Relaxed point defects in In2SSe (P63mc)

Each is one defect in a periodic cell, named by the atoms that it adds and removes. Nearby atoms may have rearranged, and its site needn't be the most stable one. Unless it was free, the lattice is the bulk crystal's, which may come from another functional.

S in place of one In atom (In27S15Se14, charge +2, atomic moments summing to 0.6 μB), relaxed in r2SCAN+rVV10:
56
Lattice="-7.8854 6.829 0 -9.8567 -3.4145 0 -1.9713 3.4145 16.6238" pbc="T T T"
In -9.862 -1.143 1.162
S -2.12 1.065 1.586
S -9.902 1.29 1.578
S -15.661 4.47 1.618
S -5.913 1.134 1.688
S -13.846 1.161 1.702
S -11.85 4.545 1.74
S -7.892 4.525 1.692
In -7.886 2.229 2.788
In -11.883 2.259 2.844
In -3.951 2.319 2.814
In -9.843 5.67 2.791
In -5.918 -1.109 2.854
In -15.831 2.257 2.872
S -10.261 -0.929 5.603
In -7.872 2.201 5.575
In -11.882 2.299 5.631
In -4.012 2.326 5.6
In -13.854 5.654 5.642
In -9.83 5.688 5.573
In -5.99 5.704 5.667
Se -9.932 0.883 6.877
Se -5.923 1.119 6.942
Se -1.852 1.319 6.866
Se -7.965 4.462 6.935
Se -11.805 4.593 6.936
Se -13.846 1.163 6.951
Se -15.848 4.57 6.965
S -13.783 5.693 9.95
S -9.836 5.731 9.937
S -5.894 5.706 9.939
S -11.787 2.28 9.975
S -7.882 2.276 9.952
S -3.917 2.275 9.952
S -17.727 5.706 9.981
In -13.785 1.145 11.057
In -9.83 1.143 11.117
In -5.9 1.145 11.078
In -15.755 4.559 11.09
In -11.8 4.574 11.059
In -7.874 4.565 11.062
In -9.839 7.984 11.114
In -4.025 4.492 13.85
In -9.723 1.078 13.896
In -15.741 4.535 13.87
In -7.875 4.556 13.852
In -11.809 4.683 13.851
In -13.782 7.967 13.875
In -9.816 7.978 13.891
Se -11.806 2.283 15.074
Se -7.835 2.303 15.209
Se -17.696 5.667 15.218
Se -13.794 5.696 15.197
Se -9.817 5.691 15.196
Se -5.907 5.687 15.193
Se -11.799 9.089 15.196

S in place of one In atom (In27S15Se14, charge -2, atomic moments summing to 0.6 μB), loosely relaxed in r2SCAN+rVV10:
56
Lattice="-7.8854 6.829 0 -9.8567 -3.4145 0 -1.9713 3.4145 16.6238" pbc="T T T"
S -9.793 1.541 1.184
S -7.756 -2.307 1.427
S -1.983 1.105 1.625
S -5.907 1.174 1.61
S -13.748 1.076 1.657
S -11.8 4.548 1.667
S -7.818 4.617 1.668
In -5.968 -1.165 2.611
In -7.96 2.243 2.618
In -15.685 2.426 2.641
In -11.649 2.1 2.662
In -9.844 5.707 2.72
In -3.875 2.227 2.769
S -10.533 -0.735 3.46
In -15.777 2.292 5.417
In -11.826 2.297 5.431
In -7.952 2.254 5.42
In -13.855 5.723 5.407
In -3.993 2.244 5.535
In -9.899 5.701 5.506
In -10.041 -1.112 5.78
Se -6.018 1.135 6.816
Se -13.809 1.158 6.777
Se -7.886 4.547 6.759
Se -15.816 4.558 6.788
Se -11.913 4.569 6.793
Se -9.896 1.246 6.916
Se -2.129 1.057 6.996
S -5.876 5.658 9.94
S -11.8 2.247 9.984
S -7.863 2.236 9.969
S -3.931 2.258 9.97
S -9.83 5.645 9.975
S -17.72 5.672 9.964
S -13.76 5.656 9.97
In -9.833 1.113 11.123
In -5.894 1.105 11.103
In -15.749 4.517 11.079
In -11.804 4.518 11.126
In -7.842 4.519 11.084
In -3.924 4.53 11.111
In -9.84 7.936 11.08
In -9.822 1.118 13.919
In -15.741 4.521 13.864
In -11.796 4.518 13.92
In -7.812 4.527 13.864
In -3.887 4.525 13.902
In -13.767 7.947 13.888
In -9.814 7.94 13.867
Se -11.786 2.245 15.229
Se -7.835 2.264 15.19
Se -17.701 5.647 15.18
Se -13.785 5.667 15.175
Se -9.783 5.661 15.154
Se -5.858 5.666 15.189
Se -11.782 9.067 15.189
